Relaxed structures from a DFT study of Ir on Si's site in SiGe (F-43m)

They can include metastable forms and reference structures, such as a clean host or a free molecule. Learned potentials proposed many of the starting structures, and made any amorphous part.

A periodic cell (Ge128IrSi127, charge +1), relaxed in r2SCAN:
256
Lattice="-11.0934 11.0934 11.0934 11.0934 -11.0934 11.0934 11.0934 11.0934 -11.0934" pbc="T T T"
Si 9.705 9.708 -9.706
Ge 8.318 8.323 -8.319
Si 9.702 6.939 -6.929
Si 6.931 9.709 -6.932
Ge 8.319 5.547 -5.546
Ge 13.872 5.546 -5.547
Ge 5.546 8.32 -5.547
Ge 11.092 8.323 -5.545
Ge 8.317 11.092 -5.544
Ge 5.547 13.867 -5.549
Si 4.157 4.161 -4.158
Si 9.702 4.164 -4.154
Si 15.251 4.158 -4.158
Si 6.931 6.935 -4.158
Si 12.474 6.932 -4.161
Si 9.705 9.709 -4.158
Si 6.931 12.486 -4.158
Ge 2.772 2.772 -2.773
Ge 8.318 2.774 -2.77
Ge 13.866 2.773 -2.77
Ge 5.546 5.546 -2.774
Ge 11.092 5.548 -2.77
Ge 2.778 8.321 -2.772
Ge 8.32 8.32 -2.774
Ge 5.545 11.088 -2.772
Si 4.161 1.388 -1.388
Si 9.705 1.387 -1.385
Si 15.253 1.386 -1.385
Si 1.385 4.158 -1.387
Si 6.931 4.161 -1.384
Si 12.479 4.161 -1.385
Si 18.024 4.158 -1.387
Si 4.157 6.932 -1.384
Si 9.705 6.935 -1.384
Si 15.251 6.931 -1.387
Si 6.934 9.709 -1.384
Si 12.478 9.705 -1.388
Si 4.161 12.499 -1.388
Si 1.405 15.255 -1.388
Ge 2.774 0 -0.001
Ge 8.319 0 0.001
Ge 13.867 -0.001 0
Ge 19.413 0.001 0.001
Ge 5.546 2.772 0.001
Ge 11.092 2.774 0
Ge 16.639 2.773 0.001
Ge 2.772 5.543 0.001
Ge 8.317 5.549 -0.001
Ge 13.866 5.547 0.001
Ge 5.545 8.321 -0.005
Ge 11.094 8.32 0.001
Ge 2.766 11.1 0.007
Ge 8.323 11.094 0.001
Ge 0.006 13.86 0.007
Ge 5.556 13.868 -0.002
Ge 2.774 16.65 -0.002
Ge 0 19.417 0.001
Si 4.16 -1.385 1.386
Si 15.254 -1.388 1.388
Si 1.386 1.387 1.387
Si 6.933 1.387 1.387
Si 12.479 1.387 1.387
Si 18.026 1.387 1.387
Si -1.388 4.158 1.386
Si 4.16 4.158 1.387
Si 9.704 4.162 1.388
Si 15.254 4.162 1.385
Si 1.386 6.928 1.387
Si 6.931 6.935 1.392
Si 12.479 6.933 1.387
Si 4.161 9.705 1.406
Si 9.708 9.706 1.387
Ir 1.386 12.48 1.387
Si 6.938 12.48 1.387
Si -1.389 15.255 1.406
Si 4.161 15.255 1.367
Si 1.386 18.032 1.387
Ge 2.772 -2.77 2.773
Ge 8.317 -2.775 2.775
Ge 13.866 -2.773 2.773
Ge -0.002 0 2.775
Ge 5.546 0.001 2.773
Ge 11.092 -0.001 2.773
Ge 16.639 0 2.773
Ge -2.774 2.772 2.773
Ge 2.774 2.773 2.775
Ge 8.319 2.773 2.773
Ge 13.867 2.774 2.773
Ge 0 5.543 2.773
Ge 5.547 5.544 2.774
Ge 11.093 5.547 2.773
Ge -2.773 8.321 2.779
Ge 2.774 8.31 2.775
Ge 8.322 8.319 2.774
Ge 0.006 11.1 2.767
Ge 5.556 11.092 2.775
Ge 2.766 13.86 2.767
Ge -0.002 16.65 2.775
Si 4.157 -4.158 4.158
Si 15.251 -4.158 4.161
Si 1.385 -1.385 4.161
Si 6.931 -1.388 4.158
Si 12.479 -1.387 4.158
Si -1.389 1.388 4.162
Si 4.161 1.385 4.162
Si 9.705 1.386 4.158
Si 15.253 1.387 4.158
Si -4.159 4.161 4.158
Si 1.387 4.158 4.161
Si 6.935 4.158 4.161
Si 12.48 4.161 4.158
Si -1.385 6.932 4.158
Si 4.164 6.927 4.164
Si 9.708 6.931 4.161
Si 1.405 9.705 4.162
Si 6.939 9.702 4.164
Si -1.389 12.499 4.162
Si 4.161 12.461 4.162
Si 1.367 15.255 4.162
Ge 8.32 -5.546 5.547
Ge 13.867 -5.545 5.549
Ge 5.546 -2.773 5.547
Ge 11.092 -2.774 5.544
Ge 2.772 0.001 5.547
Ge 8.318 0 5.544
Ge 13.866 0 5.543
Ge 0 2.772 5.547
Ge 5.548 2.774 5.549
Ge 11.093 2.773 5.543
Ge -2.774 5.546 5.547
Ge 2.773 5.544 5.548
Ge 8.319 5.547 5.547
Ge 13.867 5.548 5.544
Ge -5.548 8.32 5.547
Ge -0.006 8.321 5.546
Ge 5.547 8.319 5.547
Ge 11.092 8.318 5.549
Ge -2.773 11.088 5.546
Ge 8.322 11.093 5.548
Ge -5.55 13.867 5.548
Ge 5.545 13.872 5.546
Ge 2.774 11.092 5.557
Ge -0.002 13.868 5.557
Si 6.931 -4.161 6.932
Si 12.474 -4.158 6.935
Si 4.157 -1.388 6.932
Si 9.702 -1.391 6.927
Si 15.251 -1.384 6.932
Si 1.386 1.387 6.934
Si 6.934 1.381 6.935
Si 12.479 1.387 6.928
Si -1.385 4.161 6.931
Si 4.16 4.158 6.936
Si 9.708 4.158 6.932
Si 15.257 4.164 6.927
Si -4.159 6.935 6.932
Si 1.392 6.935 6.932
Si 6.934 6.932 6.935
Si 12.485 6.932 6.935
Si -6.933 9.709 6.932
Si -1.385 9.709 6.935
Si 4.164 9.702 6.94
Si 9.708 9.706 6.936
Si -4.159 12.486 6.932
Si 1.386 12.48 6.939
Si 6.931 12.474 6.932
Ge 8.317 -8.319 8.318
Ge 5.546 -5.546 8.32
Ge 11.092 -5.549 8.319
Ge 2.774 -2.775 8.318
Ge 8.319 -2.774 8.32
Ge 0 0 8.32
Ge 5.543 0 8.319
Ge 11.091 -0.002 8.31
Ge -2.771 2.774 8.319
Ge 2.772 2.773 8.32
Ge 8.32 2.779 8.321
Ge 13.868 2.775 8.31
Ge -5.547 5.547 8.32
Ge -0.002 5.549 8.318
Ge 5.546 5.547 8.32
Ge 11.087 5.546 8.321
Ge -8.32 8.323 8.319
Ge -2.774 8.32 8.321
Ge 2.773 8.319 8.323
Ge 8.319 8.32 8.32
Ge -5.545 11.092 8.318
Ge 0 11.094 8.324
Ge 5.547 11.093 8.323
Si 9.702 -4.166 9.703
Si 6.927 -1.391 9.703
Si 12.46 -1.388 9.705
Si -1.385 1.387 9.706
Si 4.158 1.386 9.706
Si 9.705 1.367 9.705
Si -4.155 4.164 9.703
Si 1.388 4.162 9.705
Si 6.931 4.158 9.709
Si -6.93 6.939 9.703
Si -1.385 6.935 9.706
Si 4.16 6.931 9.709
Si 9.708 6.935 9.709
Si -9.707 9.708 9.706
Si -4.159 9.709 9.706
Si 1.387 9.706 9.709
Si 6.935 9.706 9.709
Si 9.704 12.478 9.705
Ge 11.092 -8.32 11.092
Ge 8.318 -5.549 11.093
Ge 5.543 -2.774 11.093
Ge 11.091 -2.784 11.092
Ge 2.773 -0.001 11.092
Ge 8.309 -0.002 11.092
Ge 0 2.774 11.092
Ge 5.543 2.773 11.094
Ge -2.771 5.548 11.093
Ge 2.772 5.547 11.094
Ge 8.32 5.546 11.088
Ge -5.546 8.323 11.093
Ge 0 8.32 11.094
Ge 5.548 8.318 11.093
Si 6.934 -4.158 12.475
Si 4.158 -1.387 12.48
Si 9.705 -1.388 12.461
Si 1.386 1.387 12.48
Si 6.928 1.387 12.48
Si -1.386 4.161 12.48
Si 4.158 4.161 12.481
Si -4.162 6.932 12.475
Si 1.386 6.933 12.48
Si 6.934 6.932 12.486
Si -1.389 9.705 12.479
Ge 5.548 -5.545 13.868
Ge 2.772 -2.773 13.866
Ge 0 -0.001 13.868
Ge 5.543 0 13.867
Ge -2.77 2.773 13.867
Ge 2.773 2.774 13.868
Ge 8.309 2.775 13.869
Ge -5.548 5.546 13.873
Ge 0 5.547 13.866
Ge 5.543 5.548 13.867
Si 4.16 -4.158 15.251
Si 1.388 -1.388 15.255
Si 6.931 -1.384 15.251
Si -1.385 1.386 15.254
Si 4.158 1.387 15.254
Si -4.159 4.158 15.251
Si 1.384 4.162 15.255
Si 6.927 4.164 15.258
Si -1.388 6.931 15.251
Ge 2.772 0 16.64
Ge 0 2.773 16.64
Si 1.386 1.387 18.027
Si -1.388 4.158 18.025
Ge 0 0.001 19.414

A periodic cell (Ge128IrSi127, net moment 1 μB), relaxed in r2SCAN:
256
Lattice="-11.0934 11.0934 11.0934 11.0934 -11.0934 11.0934 11.0934 11.0934 -11.0934" pbc="T T T"
Ge 11.092 11.09 -8.319
Si 6.935 9.703 -6.933
Si 12.478 9.701 -6.935
Si 9.704 12.48 -6.931
Ge 5.546 8.321 -5.544
Ge 11.092 8.312 -5.55
Ge 8.316 11.091 -5.543
Ge 5.548 13.868 -5.548
Si 4.159 4.163 -4.157
Si 9.706 4.16 -4.158
Si 15.259 4.16 -4.152
Si 6.933 6.933 -4.16
Si 12.478 6.929 -4.16
Si 4.156 9.711 -4.157
Si 9.706 9.703 -4.162
Si 6.927 12.483 -4.154
Ge 2.773 2.774 -2.771
Ge 8.318 2.775 -2.772
Ge 13.868 2.774 -2.77
Ge 11.091 5.547 -2.771
Ge 5.544 5.553 -2.771
Ge 2.769 8.333 -2.766
Ge 8.317 8.321 -2.773
Ge 13.865 8.318 -2.774
Ge 5.536 11.095 -2.763
Ge 11.093 11.091 -2.776
Ge 5.546 16.637 -2.773
Ge 2.774 19.405 -2.77
Si 4.161 1.387 -1.388
Si 9.703 1.386 -1.386
Si 15.255 1.387 -1.384
Si 1.388 4.163 -1.384
Si 6.93 4.163 -1.386
Si 12.479 4.16 -1.385
Si 4.156 6.943 -1.383
Si 9.704 6.935 -1.385
Si 15.251 6.933 -1.384
Si 6.93 9.711 -1.383
Si 12.478 9.706 -1.388
Si 4.145 12.496 -1.372
Si 4.153 18.011 -1.38
Si 1.388 20.795 -1.385
Ge 8.317 -0.002 0
Ge 13.867 0 0.001
Ge 19.417 -0.002 0.004
Ge 0.004 2.776 0.005
Ge 5.544 2.774 0
Ge 11.09 2.774 0
Ge 16.642 2.773 0.002
Ge 13.865 5.546 0.001
Ge 2.771 5.553 0.002
Ge 8.316 5.551 0
Ge 5.539 8.333 0.004
Ge 11.093 8.32 0
Ge 2.726 11.135 0.046
Ge 8.321 11.096 0.001
Ge 5.55 13.869 0.004
Ge 2.765 16.616 0.008
Ge 0.001 19.407 0.002
Si 9.705 -1.387 1.386
Si 15.254 -1.387 1.388
Si 1.386 1.385 1.387
Si 6.93 1.386 1.386
Si 12.479 1.388 1.387
Si 18.029 1.386 1.388
Si -1.385 4.163 1.389
Si 4.157 4.163 1.385
Si 9.703 4.162 1.387
Si 15.255 4.162 1.387
Si 1.386 6.943 1.387
Si 6.928 6.94 1.389
Si 12.479 6.933 1.387
Si 4.15 9.729 1.402
Si 9.707 9.708 1.386
Si 6.936 12.48 1.39
Ir 1.387 12.574 1.387
Si 4.158 15.235 1.398
Si 1.386 18.015 1.387
Si -1.386 20.795 1.388
Ge 0.045 11.135 2.727
Ge 13.866 -2.773 2.773
Ge 5.542 -0.002 2.77
Ge 11.092 0 2.773
Ge 16.642 -0.002 2.774
Ge -2.772 2.774 2.774
Ge 2.768 2.776 2.769
Ge 8.317 2.773 2.771
Ge 13.868 2.774 2.774
Ge 5.544 5.549 2.772
Ge 11.093 5.546 2.773
Ge 0.001 5.553 2.772
Ge -2.767 8.333 2.77
Ge 2.776 8.325 2.777
Ge 8.323 8.32 2.774
Ge 5.557 11.095 2.786
Ge 2.829 13.807 2.83
Ge 0.007 16.616 2.766
Ge 5.548 16.635 2.779
Ge -2.77 19.405 2.775
Ge 2.771 19.407 2.772
Si 4.148 1.384 4.149
Si -1.372 12.496 4.145
Si 9.708 -4.161 4.159
Si 15.252 -4.158 4.162
Si 6.93 -1.389 4.156
Si 12.48 -1.386 4.159
Si 9.704 1.387 4.158
Si 15.256 1.386 4.159
Si -4.158 4.163 4.159
Si 1.384 4.163 4.158
Si 6.929 4.16 4.156
Si 12.48 4.16 4.159
Si -1.384 6.943 4.157
Si 4.16 6.935 4.161
Si 9.708 6.933 4.158
Si -4.158 9.711 4.157
Si 1.401 9.729 4.151
Si 6.941 9.705 4.165
Si 4.217 12.474 4.218
Si 1.397 15.235 4.158
Si -1.381 18.011 4.154
Si 4.16 18.024 4.161
Ge 8.325 -5.544 5.549
Ge 5.546 -2.775 5.547
Ge 11.093 -2.773 5.543
Ge 2.769 -0.002 5.543
Ge 8.314 -0.001 5.54
Ge 13.866 0.002 5.546
Ge -0.001 2.774 5.545
Ge 5.528 2.775 5.529
Ge 11.091 2.774 5.544
Ge 2.771 5.549 5.545
Ge 8.317 5.549 5.541
Ge 13.868 5.547 5.545
Ge -2.772 5.553 5.545
Ge -5.545 8.321 5.546
Ge 0.003 8.333 5.54
Ge 5.547 8.321 5.548
Ge 11.093 8.318 5.548
Ge -2.763 11.095 5.536
Ge -5.549 13.868 5.548
Ge -2.774 16.637 5.546
Ge 2.778 16.635 5.548
Ge 13.866 -5.543 5.55
Ge 2.785 11.095 5.558
Ge 8.326 11.093 5.553
Ge 0.003 13.869 5.551
Ge 5.586 13.872 5.587
Si 9.71 -6.933 6.937
Si 6.933 -4.16 6.934
Si 12.478 -4.153 6.938
Si 4.155 -1.389 6.931
Si 9.701 -1.389 6.925
Si 1.385 1.386 6.931
Si 6.906 1.384 6.907
Si 12.476 1.387 6.931
Si -1.386 4.163 6.931
Si 4.155 4.16 6.93
Si 9.7 4.16 6.926
Si 15.253 4.16 6.931
Si -4.161 6.933 6.934
Si 1.388 6.94 6.929
Si 6.932 6.933 6.933
Si 12.48 6.929 6.934
Si -6.934 9.703 6.936
Si -1.384 9.711 6.931
Si 4.164 9.705 6.942
Si 9.711 9.704 6.937
Si -4.155 12.483 6.928
Si 1.389 12.48 6.936
Si 6.959 12.477 6.96
Ge 8.337 -8.319 8.338
Ge 5.549 -5.544 8.326
Ge 11.094 -5.544 8.322
Ge 8.318 -2.772 8.319
Ge 5.539 -0.001 8.315
Ge 11.081 0.001 8.309
Ge -2.773 2.775 8.319
Ge 2.771 2.773 8.318
Ge 8.279 2.779 8.28
Ge 13.862 2.776 8.316
Ge 5.541 5.549 8.318
Ge 11.088 5.542 8.319
Ge 0 5.551 8.317
Ge -2.773 8.321 8.318
Ge 2.773 8.32 8.324
Ge 8.32 8.319 8.321
Ge -5.544 11.091 8.317
Ge 0 11.096 8.322
Ge 5.552 11.093 8.327
Si 9.648 1.38 9.649
Si 9.717 -9.709 9.718
Si 6.936 -6.933 9.711
Si 9.705 -4.158 9.706
Si 6.924 -1.389 9.702
Si 12.465 -1.365 9.716
Si -1.386 1.386 9.704
Si 4.157 1.387 9.705
Si 12.469 4.141 9.709
Si -4.158 4.16 9.707
Si 1.386 4.162 9.704
Si 6.926 4.16 9.701
Si -1.386 6.935 9.705
Si 4.157 6.933 9.708
Si 9.706 6.93 9.707
Si -4.163 9.703 9.707
Si 1.385 9.708 9.708
Si 6.936 9.704 9.711
Ge 11.037 2.712 11.038
Ge 8.321 -5.544 11.095
Ge 5.543 -2.773 11.094
Ge 11.089 -2.768 11.09
Ge 2.772 0 11.093
Ge 8.308 0.001 11.081
Ge -0.001 2.774 11.091
Ge 5.543 2.774 11.092
Ge -2.772 5.547 11.092
Ge 2.772 5.546 11.094
Ge 8.318 5.542 11.088
Ge -5.551 8.312 11.093
Ge 0 8.32 11.094
Ge 5.547 8.318 11.094
Ge -8.319 11.09 11.092
Si 6.937 -4.153 12.478
Si 4.158 -1.386 12.481
Si 9.715 -1.365 12.466
Si 1.386 1.388 12.48
Si 6.93 1.387 12.477
Si 9.708 4.141 12.469
Si -1.386 4.16 12.479
Si 4.158 4.16 12.481
Si -4.161 6.929 12.479
Si 1.386 6.933 12.48
Si 6.933 6.929 12.481
Si -6.935 9.701 12.479
Ge 5.55 -5.543 13.867
Ge 2.773 -2.773 13.867
Ge 0 0 13.868
Ge 5.545 0.002 13.867
Ge -2.771 2.774 13.869
Ge 2.773 2.774 13.869
Ge 8.315 2.776 13.863
Ge 0 5.546 13.866
Ge 5.544 5.547 13.868
Ge -2.775 8.318 13.866
Si 4.161 -4.158 15.253
Si 1.387 -1.387 15.255
Si -1.385 1.387 15.256
Si 4.159 1.386 15.256
Si -4.153 4.16 15.26
Si 1.386 4.162 15.256
Si 6.93 4.16 15.254
Ge 2.773 -0.002 16.643
Ge 0.002 2.773 16.643
Si 1.387 1.386 18.03
Ge 0.003 -0.002 19.417
